Relaxed surfaces of Rb4Au6S2Se3 (P-62c)

Miller indices refer to the conventional cell with roughly a = 10.2 Å, c = 9.7 Å. A slab's termination, or an adsorbate's site, needn't be the most stable one. Unless it was free, the lattice is the bulk crystal's, which may come from another functional.

A (10-12) slab (24 Au, 16 Rb, 8 S and 12 Se atoms), relaxed in r2SCAN+rVV10 with the first 26 atoms held:
60
Lattice="10.083 0 0 0 20.0992 0 0 0 26.834" pbc="T T F"
Rb 6.565 12.048 11.577
Rb 2.457 1.529 11.844
Au 1.884 5.018 11.78
Se 9.059 0.747 12.29
S 5.041 14.866 12.272
Se 3.582 10.578 12.415
Au 9.503 13.774 12.517
Au 3.737 16.748 12.702
Au 9.503 3.055 12.899
S 0 5.3 13.121
Au 6.926 15.876 13.199
Rb 6.103 19.337 13.15
Se 7.525 9.037 13.293
Se 2.484 18.65 13.541
Au 1.884 11.811 13.635
S 5.041 2.287 13.713
Rb 1.062 8.35 13.684
Au 4.462 4.533 13.935
Au 8.779 10.939 14.132
Au 4.462 13.912 14.317
Se 8.623 17.108 14.419
Se 4.017 6.84 14.544
S 0 12.82 14.562
Rb 7.498 6.058 14.99
Au 6.926 2.57 15.054
Rb 1.523 15.639 15.257
S 10.034 2.313 7.926
Au 8.798 4.203 8.51
Rb 0.969 6.824 8.637
Au 1.739 3.409 8.927
Se 7.606 6.216 9.2
S 0.006 9.865 9.374
Au 9.612 12.111 9.737
Au 9.547 1.442 10.011
Se 3.521 4.639 10.038
Se 9.102 14.438 10.222
Rb 2.465 13.643 10.669
Au 1.824 10.119 10.795
Rb 6.55 3.235 10.872
Au 8.818 9.248 11.23
Au 8.803 5.969 11.286
Rb 5.102 7.445 11.288
Rb 9.991 17.632 11.366
Rb 0.061 0.142 15.546
Au 3.762 1.619 15.548
Rb 4.949 10.054 15.468
Au 3.776 18.439 15.604
Rb 1.509 4.352 15.962
Au 6.865 17.568 16.039
Rb 7.506 14.044 16.165
Se 4.061 13.248 16.612
Se 8.563 2.948 16.796
Au 4.505 6.145 16.823
Au 4.57 15.575 17.097
S 5.048 17.822 17.46
Se 2.565 1.372 17.634
Au 6.781 4.179 17.907
Rb 6.011 0.763 18.197
Au 3.757 3.385 18.324
S 4.992 5.274 18.908

A (10-12) slab (24 Au, 16 Rb, 8 S and 12 Se atoms), relaxed in r2SCAN+rVV10 with the first 30 atoms held:
60
Lattice="10.083 0 0 0 20.0992 0 0 0 26.834" pbc="T T F"
S 10.034 2.313 6.676
Au 8.798 4.203 7.26
Rb 0.969 6.824 7.387
Au 1.739 3.409 7.677
Se 7.606 6.216 7.95
S 0.006 9.865 8.124
Au 9.612 12.111 8.487
Au 9.547 1.442 8.761
Se 3.521 4.639 8.788
Se 9.102 14.438 8.972
Rb 2.465 13.643 9.419
Au 1.824 10.119 9.545
Rb 6.55 3.235 9.622
Au 8.803 5.969 10.036
Rb 5.102 7.445 10.038
Au 8.818 9.248 9.98
Rb 9.991 17.632 10.116
Rb 6.565 12.048 10.327
Au 1.884 5.018 10.53
Rb 2.457 1.529 10.594
Se 9.059 0.747 11.04
S 5.041 14.866 11.022
Se 3.582 10.578 11.165
Au 9.503 13.774 11.267
Au 3.737 16.748 11.452
Au 9.503 3.055 11.649
S 0 5.3 11.871
Au 6.926 15.876 11.949
Rb 6.103 19.337 11.9
Se 7.525 9.037 12.043
Se 2.48 18.663 12.18
S 5.038 2.268 12.3
Rb 1.023 8.333 12.384
Au 1.891 11.836 12.391
Au 4.35 4.484 12.563
Au 8.75 10.986 12.811
Au 4.498 13.842 13.047
Se 3.909 6.777 13.262
S 0 12.814 13.338
Se 8.6 17.078 13.263
Rb 7.398 5.891 13.644
Au 6.89 2.457 13.712
Rb 1.597 15.565 14.037
Au 3.779 1.61 14.168
Rb 4.942 9.965 14.207
Rb 0.085 0.06 14.258
Au 3.706 18.422 14.287
Rb 1.445 4.318 14.718
Au 6.776 17.528 14.807
Rb 7.519 14.02 14.928
Se 4.12 13.152 15.342
Se 8.513 2.798 15.477
Au 4.478 6.092 15.524
Au 4.546 15.496 15.828
S 4.912 17.765 16.173
Se 2.596 1.35 16.262
Au 6.777 4.087 16.593
Rb 5.984 0.67 16.888
Au 3.785 3.349 16.99
S 5.023 5.232 17.6

A (10-12) slab with CO added as an adsorbate (24 Au, 1 C, 1 O, 16 Rb, 8 S and 12 Se atoms), relaxed in r2SCAN+rVV10 with the first 30 atoms held:
62
Lattice="10.083 0 0 0 20.0992 0 0 0 26.834" pbc="T T F"
S 10.034 2.313 6.676
Au 8.798 4.203 7.26
Rb 0.969 6.824 7.387
Au 1.739 3.409 7.677
Se 7.606 6.216 7.95
S 0.006 9.865 8.124
Au 9.612 12.111 8.487
Au 9.547 1.442 8.761
Se 3.521 4.639 8.788
Se 9.102 14.438 8.972
Rb 2.465 13.643 9.419
Au 1.824 10.119 9.545
Rb 6.55 3.235 9.622
Au 8.803 5.969 10.036
Rb 5.102 7.445 10.038
Au 8.818 9.248 9.98
Rb 9.991 17.632 10.116
Rb 6.565 12.048 10.327
Au 1.884 5.018 10.53
Rb 2.457 1.529 10.594
Se 9.059 0.747 11.04
S 5.041 14.866 11.022
Se 3.582 10.578 11.165
Au 9.503 13.774 11.267
Au 3.737 16.748 11.452
Au 9.503 3.055 11.649
S 0 5.3 11.871
Au 6.926 15.876 11.949
Rb 6.103 19.337 11.9
Se 7.525 9.037 12.043
Se 2.481 18.664 12.179
S 5.038 2.269 12.302
Rb 1.022 8.333 12.383
Au 1.891 11.836 12.392
Au 4.352 4.487 12.562
Au 8.75 10.985 12.811
Au 4.496 13.838 13.045
Se 3.91 6.781 13.258
S 10.082 12.813 13.339
Se 8.599 17.079 13.264
Rb 7.401 5.896 13.641
Au 6.892 2.464 13.709
Rb 1.595 15.563 14.036
Au 3.781 1.617 14.172
Rb 4.944 9.965 14.206
Rb 0.09 0.061 14.26
Au 3.704 18.415 14.286
Rb 1.451 4.322 14.714
Au 6.772 17.522 14.806
Rb 7.517 14.019 14.928
Se 4.116 13.143 15.339
Se 8.521 2.81 15.467
Au 4.479 6.101 15.519
Au 4.541 15.487 15.828
S 4.907 17.755 16.172
Se 2.599 1.356 16.267
Au 6.784 4.09 16.591
Rb 5.995 0.66 16.888
Au 3.789 3.354 16.992
S 5.025 5.242 17.594
C 6.884 2.574 19.362
O 7.19 3.336 20.134
